Relaxed structures from a DFT study of interstitial Ti at the 90° Shockley partial in Si (Fd-3m)

They can include metastable forms and reference structures, such as a clean host or a free molecule. Learned potentials proposed many of the starting structures, and made any amorphous part.

The defect in the dipole's cell (Si576Ti, charge +2, net moment 2 μB), relaxed in r2SCAN:
577
Lattice="18.8602 -18.9094 0.0129 21.0645 18.9094 -0.0214 0 0 15.3992" pbc="T T T"
Si 19.645 -16.148 0.015
Si 21.833 -15.348 0.016
Si 15.078 -12.988 0.01
Si 21.74 -12.991 0.011
Si 17.299 -12.198 0.013
Si 23.925 -12.164 0.01
Si 10.552 -9.858 0.013
Si 17.263 -9.834 0.01
Si 23.898 -9.822 0.006
Si 19.489 -9.052 0.009
Si 19.515 -6.692 0.01
Si 28.341 -5.951 0.034
Si 8.261 -5.883 0.007
Si 15.071 -5.895 0.003
Si 21.743 -5.904 0.005
Si 28.406 -3.607 0.021
Si 15.166 -3.529 0.003
Si 21.832 -3.545 0.004
Si 3.685 -2.757 0.016
Si 17.439 -2.755 0.003
Si 17.733 -0.406 0.011
Si 1.087 0.399 0.026
Si 34.034 2.718 -0.001
Si 7.341 2.788 -0.001
Si 20.256 2.75 0.004
Si 13.745 2.893 0.015
Si 29.326 3.443 0.021
Si 22.505 3.549 0.002
Si 15.954 3.603 0.005
Si 36.243 3.558 -0.002
Si 29.365 5.843 0.014
Si 16.019 5.937 0.007
Si 22.617 5.906 0.001
Si 18.228 6.709 0.001
Si 24.86 6.682 0.003
Si 31.614 6.651 -0.007
Si 24.894 9.049 0
Si 11.647 9.054 -0.012
Si 18.253 9.055 0.002
Si 13.856 9.806 0.018
Si 20.46 9.849 -0.004
Si 27.13 9.829 0.01
Si 13.847 12.136 0.044
Si 20.429 12.204 -0.007
Si 27.106 12.205 -0.002
Si 16.033 12.937 -0.012
Si 22.636 12.996 -0.008
Si 22.543 15.354 -0.011
Si 18.121 16.137 -0.014
Si 30.695 -2.933 0.086
Si 3.352 -0.398 0.078
Si 7.631 0.426 0.069
Si 13.348 0.612 0.261
Si 31.163 -0.548 0.695
Si 11.135 0.615 1.252
Si 33.363 -0.576 1.683
Si 11.72 -3.424 1.804
Si 10.579 2.866 1.758
Si 16.332 -16.142 1.939
Si 18.533 -15.342 1.941
Si 18.426 -12.986 1.936
Si 25.024 -12.963 1.921
Si 13.911 -12.243 1.935
Si 20.633 -12.199 1.935
Si 13.898 -9.853 1.927
Si 20.594 -9.844 1.932
Si 27.186 -9.828 1.906
Si 16.137 -9.058 1.937
Si 22.804 -9.051 1.933
Si 29.407 -9.117 1.927
Si 9.433 -9.039 1.94
Si 29.404 -6.799 1.934
Si 16.166 -6.683 1.94
Si 22.817 -6.702 1.932
Si 9.437 -6.634 1.927
Si 18.413 -5.906 1.937
Si 25.041 -5.945 1.927
Si 11.688 -5.822 1.867
Si 25.035 -3.593 1.919
Si 4.837 -3.535 1.946
Si 18.513 -3.543 1.94
Si 33.783 -2.872 1.923
Si 14.056 -2.701 1.907
Si 20.762 -2.748 1.93
Si 21.033 -0.397 1.911
Si 27.536 -0.342 1.868
Si 23.301 0.4 1.86
Si 37.72 0.408 1.912
Si 23.613 2.747 1.917
Si 4.077 2.759 1.931
Si 16.966 2.755 1.935
Si 32.783 3.416 1.922
Si 19.191 3.548 1.932
Si 25.904 3.5 1.913
Si 6.229 3.605 1.903
Si 12.713 3.727 1.92
Si 32.734 5.826 1.917
Si 19.298 5.902 1.927
Si 25.987 5.876 1.918
Si 12.737 6.034 1.93
Si 14.952 6.732 1.933
Si 21.521 6.7 1.926
Si 8.343 6.759 1.861
Si 28.269 9.033 1.934
Si 14.961 9.059 1.943
Si 21.558 9.059 1.924
Si 17.159 9.843 1.927
Si 23.782 9.848 1.923
Si 17.129 12.185 1.925
Si 23.759 12.212 1.921
Si 19.318 12.988 1.92
Si 25.982 13.009 1.923
Si 19.223 15.338 1.911
Si 21.406 16.145 1.913
Si 21.09 18.503 1.923
Si 31.604 -6.067 2.009
Si 27.232 -2.83 1.97
Si 7.06 -2.706 1.954
Si 14.528 -0.373 2.008
Si 4.482 0.413 1.998
Si 16.744 0.402 1.96
Si 30.434 2.726 1.999
Si 28.25 6.632 1.955
Si 31.653 -3.757 2.084
Ti 29.54 -2.047 2.095
Si 6.794 -0.34 2.105
Si 29.727 0.482 2.368
Si 11.233 -0.342 3.46
Si 34.28 0.353 3.694
Si 9.469 3.679 3.693
Si 26.089 -9.082 3.839
Si 12.779 -9.028 3.845
Si 12.793 -6.629 3.823
Si 10.66 -2.649 3.752
Si 24.263 -0.398 3.824
Si 36.586 -0.415 3.784
Si 1.108 0.406 3.844
Si 26.471 0.394 3.801
Si 34.001 2.716 3.833
Si 13.686 2.781 3.826
Si 22.518 3.545 3.844
Si 36.225 3.54 3.835
Si 22.628 5.908 3.845
Si 9.451 6.004 3.763
Si 24.874 6.688 3.842
Si 18.242 9.037 3.849
Si 24.912 9.064 3.843
Si 20.449 9.838 3.849
Si 20.419 12.194 3.846
Si 27.149 12.253 3.844
Si 22.625 12.986 3.844
Si 22.524 15.342 3.838
Si 18.127 16.148 3.836
Si 19.651 -16.145 3.867
Si 21.837 -15.343 3.868
Si 15.07 -13.004 3.857
Si 21.735 -12.993 3.861
Si 17.294 -12.211 3.86
Si 23.928 -12.198 3.856
Si 10.55 -9.865 3.861
Si 23.887 -9.856 3.856
Si 17.263 -9.847 3.857
Si 19.488 -9.061 3.857
Si 26.087 -6.753 3.857
Si 19.516 -6.702 3.856
Si 28.311 -6.074 3.855
Si 15.055 -5.868 3.863
Si 21.74 -5.909 3.859
Si 8.324 -5.803 3.861
Si 28.292 -3.77 3.906
Si 21.832 -3.554 3.853
Si 34.839 -3.615 3.875
Si 15.125 -3.492 3.868
Si 8.312 -3.388 3.852
Si 3.66 -2.766 3.862
Si 24.056 -2.751 3.87
Si 17.418 -2.741 3.866
Si 3.339 -0.406 3.868
Si 17.718 -0.393 3.921
Si 13.43 0.425 3.9
Si 19.988 0.4 3.872
Si 26.977 2.715 3.875
Si 20.269 2.751 3.853
Si 7.296 2.891 3.854
Si 15.902 3.552 3.856
Si 29.361 5.828 3.907
Si 15.995 5.903 3.858
Si 31.613 6.64 3.853
Si 18.209 6.687 3.851
Si 11.644 6.765 3.851
Si 11.643 9.084 3.861
Si 13.863 9.801 3.877
Si 27.152 9.861 3.851
Si 13.858 12.122 3.91
Si 16.031 12.952 3.856
Si 29.326 3.421 3.973
Si 30.504 -2.954 4.13
Si 7.704 0.601 4.121
Si 29.837 -0.599 4.54
Si 9.907 0.606 5.122
Si 27.648 -0.604 5.536
Si 10.446 2.849 5.626
Si 11.71 -3.434 5.737
Si 33.426 -0.431 5.712
Si 37.707 0.4 5.707
Si 8.357 6.742 5.713
Si 21.11 18.511 5.742
Si 16.308 -16.151 5.786
Si 18.515 -15.354 5.79
Si 18.416 -12.996 5.788
Si 25.023 -12.947 5.795
Si 13.943 -12.205 5.781
Si 20.625 -12.209 5.787
Si 20.586 -9.854 5.785
Si 13.915 -9.829 5.768
Si 27.194 -9.835 5.761
Si 22.794 -9.064 5.78
Si 29.4 -9.077 5.795
Si 9.431 -9.045 5.787
Si 16.151 -9.048 5.78
Si 29.397 -6.754 5.812
Si 16.178 -6.681 5.777
Si 22.811 -6.719 5.783
Si 9.435 -6.644 5.783
Si 25.022 -5.952 5.781
Si 31.607 -6.034 5.843
Si 18.423 -5.906 5.781
Si 11.682 -5.83 5.761
Si 4.822 -3.552 5.777
Si 25.077 -3.618 5.787
Si 18.526 -3.548 5.779
Si 27.282 -2.886 5.798
Si 33.742 -2.785 5.78
Si 7.03 -2.709 5.768
Si 14.017 -2.695 5.817
Si 20.775 -2.749 5.783
Si 21.052 -0.4 5.791
Si 4.32 0.407 5.82
Si 16.585 0.408 5.845
Si 23.287 0.41 5.778
Si 16.953 2.749 5.783
Si 4.081 2.771 5.781
Si 23.596 2.758 5.778
Si 19.187 3.541 5.776
Si 25.868 3.54 5.783
Si 32.86 3.51 5.785
Si 6.238 3.627 5.798
Si 12.659 3.581 5.753
Si 12.705 5.925 5.762
Si 19.296 5.899 5.775
Si 25.972 5.903 5.778
Si 32.785 5.884 5.773
Si 14.918 6.689 5.783
Si 21.523 6.69 5.772
Si 28.23 6.664 5.805
Si 14.944 9.028 5.8
Si 21.558 9.05 5.771
Si 28.261 9.051 5.782
Si 17.148 9.815 5.774
Si 23.782 9.836 5.77
Si 17.129 12.157 5.771
Si 23.754 12.2 5.766
Si 19.313 12.987 5.769
Si 25.975 12.993 5.767
Si 19.225 15.343 5.766
Si 21.411 16.148 5.764
Si 6.528 -0.375 5.881
Si 14.263 -0.334 5.946
Si 30.635 2.673 5.878
Si 31.643 -3.715 5.98
Si 31.239 0.356 6.158
Si 9.814 -0.374 7.307
Si 10.409 -2.681 7.594
Si 24.437 -0.409 7.642
Si 26.753 0.347 7.554
Si 34.52 0.377 7.605
Si 9.465 3.673 7.585
Si 9.442 5.995 7.64
Si 19.645 -16.149 7.716
Si 21.833 -15.348 7.717
Si 15.075 -12.992 7.712
Si 21.739 -12.992 7.712
Si 17.296 -12.2 7.714
Si 23.924 -12.165 7.711
Si 10.551 -9.861 7.713
Si 17.262 -9.836 7.711
Si 23.897 -9.823 7.708
Si 12.787 -9.05 7.695
Si 19.488 -9.053 7.71
Si 26.105 -9.045 7.686
Si 12.815 -6.665 7.673
Si 19.516 -6.693 7.711
Si 26.123 -6.706 7.704
Si 8.261 -5.882 7.707
Si 15.07 -5.895 7.704
Si 21.744 -5.903 7.709
Si 28.334 -5.938 7.727
Si 28.381 -3.594 7.746
Si 34.824 -3.637 7.69
Si 8.186 -3.51 7.696
Si 15.167 -3.53 7.703
Si 21.845 -3.545 7.709
Si 3.685 -2.757 7.717
Si 17.441 -2.756 7.705
Si 24.078 -2.75 7.706
Si 17.734 -0.407 7.712
Si 36.729 -0.408 7.66
Si 1.086 0.398 7.729
Si 19.97 0.401 7.696
Si 20.258 2.749 7.704
Si 27.021 2.704 7.665
Si 34.021 2.712 7.711
Si 7.341 2.789 7.699
Si 13.744 2.894 7.715
Si 29.331 3.432 7.737
Si 22.507 3.547 7.704
Si 15.953 3.604 7.706
Si 36.232 3.554 7.701
Si 29.365 5.831 7.715
Si 16.018 5.939 7.708
Si 22.618 5.905 7.701
Si 31.611 6.647 7.696
Si 11.647 6.735 7.682
Si 18.227 6.711 7.701
Si 24.861 6.683 7.705
Si 24.894 9.049 7.701
Si 11.646 9.057 7.693
Si 18.252 9.057 7.702
Si 13.852 9.814 7.724
Si 20.459 9.85 7.696
Si 27.13 9.827 7.71
Si 20.427 12.204 7.694
Si 27.106 12.204 7.697
Si 16.027 12.938 7.687
Si 22.635 12.996 7.692
Si 22.542 15.355 7.69
Si 18.117 16.138 7.687
Si 3.351 -0.398 7.779
Si 7.631 0.426 7.769
Si 13.837 12.146 7.763
Si 30.587 -2.847 7.877
Si 13.348 0.613 7.961
Si 31.14 -0.608 8.358
Si 11.134 0.615 8.952
Si 33.342 -0.602 9.362
Si 11.719 -3.424 9.503
Si 10.579 2.866 9.458
Si 16.328 -16.143 9.638
Si 18.53 -15.343 9.641
Si 18.425 -12.987 9.636
Si 25.025 -12.962 9.621
Si 13.901 -12.251 9.635
Si 20.633 -12.198 9.634
Si 13.894 -9.859 9.627
Si 20.597 -9.843 9.631
Si 27.186 -9.825 9.606
Si 16.134 -9.061 9.637
Si 29.404 -9.101 9.626
Si 9.433 -9.039 9.639
Si 22.805 -9.045 9.633
Si 29.4 -6.782 9.634
Si 16.166 -6.685 9.639
Si 22.831 -6.695 9.632
Si 9.437 -6.635 9.627
Si 18.413 -5.907 9.637
Si 25.046 -5.912 9.626
Si 11.688 -5.823 9.566
Si 25.136 -3.56 9.628
Si 4.837 -3.535 9.645
Si 18.516 -3.544 9.64
Si 33.754 -2.89 9.625
Si 20.767 -2.75 9.632
Si 14.056 -2.701 9.606
Si 21.038 -0.399 9.613
Si 27.608 -0.426 9.586
Si 23.307 0.395 9.565
Si 37.71 0.406 9.613
Si 23.617 2.743 9.616
Si 4.078 2.76 9.631
Si 16.967 2.755 9.634
Si 32.737 3.392 9.625
Si 19.191 3.548 9.631
Si 25.909 3.497 9.614
Si 6.229 3.606 9.602
Si 12.712 3.728 9.62
Si 32.724 5.807 9.617
Si 19.298 5.903 9.626
Si 25.988 5.873 9.618
Si 12.736 6.036 9.63
Si 14.951 6.734 9.633
Si 21.522 6.7 9.625
Si 8.343 6.763 9.56
Si 28.27 9.03 9.633
Si 14.96 9.062 9.644
Si 21.558 9.059 9.623
Si 17.157 9.845 9.627
Si 23.782 9.849 9.622
Si 17.124 12.188 9.625
Si 23.759 12.213 9.62
Si 19.315 12.989 9.62
Si 25.982 13.008 9.622
Si 19.221 15.339 9.611
Si 21.405 16.145 9.613
Si 21.082 18.503 9.624
Si 31.592 -6.019 9.719
Si 27.349 -2.782 9.667
Si 7.06 -2.706 9.653
Si 14.527 -0.373 9.707
Si 4.482 0.413 9.698
Si 16.743 0.401 9.659
Si 30.389 2.654 9.722
Si 28.251 6.629 9.654
Si 31.586 -3.695 9.787
Si 6.794 -0.34 9.804
Si 29.805 0.351 10.009
Si 11.233 -0.342 11.159
Si 34.252 0.344 11.379
Si 9.47 3.68 11.393
Si 26.088 -9.076 11.537
Si 12.778 -9.029 11.544
Si 26.089 -6.749 11.548
Si 12.793 -6.63 11.522
Si 24.075 -2.757 11.548
Si 10.66 -2.649 11.451
Si 24.287 -0.403 11.521
Si 36.568 -0.415 11.484
Si 1.105 0.406 11.543
Si 26.501 0.379 11.469
Si 33.992 2.71 11.522
Si 13.686 2.781 11.525
Si 22.519 3.545 11.54
Si 36.217 3.536 11.532
Si 22.629 5.908 11.544
Si 9.451 6.005 11.462
Si 31.61 6.638 11.549
Si 24.874 6.69 11.539
Si 18.242 9.038 11.548
Si 24.912 9.064 11.541
Si 20.449 9.839 11.548
Si 27.152 9.861 11.549
Si 20.419 12.194 11.544
Si 27.149 12.253 11.542
Si 22.625 12.986 11.543
Si 22.524 15.342 11.537
Si 18.122 16.15 11.533
Si 19.651 -16.145 11.565
Si 21.837 -15.342 11.567
Si 15.068 -13.007 11.554
Si 21.736 -12.992 11.56
Si 17.292 -12.212 11.558
Si 23.928 -12.197 11.555
Si 10.549 -9.867 11.559
Si 23.889 -9.855 11.554
Si 17.263 -9.848 11.556
Si 19.489 -9.061 11.556
Si 19.519 -6.701 11.555
Si 28.303 -6.046 11.554
Si 15.054 -5.869 11.562
Si 21.743 -5.906 11.554
Si 8.324 -5.802 11.56
Si 28.325 -3.74 11.571
Si 21.848 -3.551 11.553
Si 34.835 -3.614 11.567
Si 15.124 -3.492 11.567
Si 8.312 -3.388 11.551
Si 3.66 -2.767 11.561
Si 17.417 -2.742 11.564
Si 3.337 -0.407 11.567
Si 17.717 -0.393 11.619
Si 13.429 0.425 11.599
Si 19.986 0.4 11.568
Si 26.983 2.704 11.572
Si 20.269 2.75 11.552
Si 7.296 2.891 11.554
Si 15.902 3.551 11.554
Si 29.359 5.825 11.61
Si 15.996 5.902 11.556
Si 18.21 6.688 11.55
Si 11.643 6.77 11.551
Si 11.64 9.09 11.558
Si 13.858 9.807 11.576
Si 13.851 12.13 11.601
Si 16.026 12.954 11.56
Si 30.449 -2.856 11.695
Si 29.321 3.424 11.669
Si 7.705 0.601 11.82
Si 29.903 -0.609 12.22
Si 9.908 0.606 12.821
Si 27.692 -0.604 13.211
Si 10.446 2.849 13.325
Si 11.71 -3.433 13.436
Si 33.422 -0.428 13.421
Si 37.701 0.399 13.402
Si 8.358 6.742 13.412
Si 21.107 18.51 13.44
Si 16.308 -16.151 13.48
Si 18.516 -15.354 13.488
Si 18.416 -12.996 13.486
Si 25.024 -12.947 13.493
Si 13.944 -12.203 13.479
Si 20.626 -12.208 13.486
Si 20.587 -9.852 13.484
Si 13.916 -9.828 13.467
Si 27.194 -9.834 13.457
Si 22.796 -9.062 13.478
Si 29.399 -9.072 13.495
Si 9.431 -9.044 13.485
Si 16.152 -9.047 13.479
Si 16.179 -6.68 13.476
Si 22.813 -6.716 13.48
Si 29.394 -6.748 13.5
Si 9.435 -6.643 13.482
Si 31.604 -6.027 13.54
Si 18.423 -5.906 13.478
Si 25.025 -5.947 13.472
Si 11.682 -5.83 13.46
Si 31.628 -3.702 13.501
Si 4.822 -3.552 13.477
Si 25.091 -3.613 13.477
Si 18.524 -3.548 13.476
Si 27.3 -2.881 13.475
Si 33.74 -2.784 13.477
Si 7.03 -2.709 13.467
Si 14.017 -2.695 13.516
Si 20.772 -2.749 13.472
Si 21.052 -0.4 13.486
Si 4.32 0.407 13.518
Si 16.585 0.408 13.543
Si 23.286 0.412 13.46
Si 16.954 2.749 13.482
Si 4.081 2.772 13.479
Si 23.595 2.76 13.476
Si 19.187 3.541 13.473
Si 25.867 3.54 13.47
Si 32.864 3.514 13.478
Si 6.238 3.628 13.498
Si 12.659 3.581 13.452
Si 12.705 5.925 13.46
Si 19.297 5.899 13.474
Si 25.971 5.904 13.474
Si 32.787 5.887 13.469
Si 14.919 6.687 13.481
Si 21.523 6.69 13.47
Si 28.228 6.669 13.501
Si 14.945 9.025 13.492
Si 21.558 9.05 13.47
Si 28.26 9.055 13.482
Si 17.149 9.814 13.474
Si 23.783 9.836 13.469
Si 17.13 12.156 13.468
Si 23.754 12.2 13.465
Si 19.313 12.987 13.467
Si 25.975 12.993 13.466
Si 19.225 15.344 13.46
Si 21.411 16.149 13.463
Si 6.528 -0.375 13.58
Si 14.263 -0.334 13.645
Si 30.64 2.684 13.577
Si 31.231 0.366 13.868
Si 9.814 -0.374 15.006
Si 26.741 0.358 15.198
Si 10.409 -2.681 15.294
Si 24.426 -0.4 15.331
Si 34.529 0.382 15.302
Si 9.466 3.672 15.285
Si 9.443 5.994 15.339
Si 12.788 -9.049 15.394
Si 26.108 -9.048 15.383
Si 12.815 -6.664 15.372
Si 26.122 -6.707 15.395
Si 34.828 -3.637 15.38
Si 8.187 -3.51 15.395
Si 24.06 -2.74 15.373
Si 36.737 -0.41 15.362
Si 19.969 0.402 15.391
Si 27.013 2.713 15.361
Si 11.647 6.732 15.38
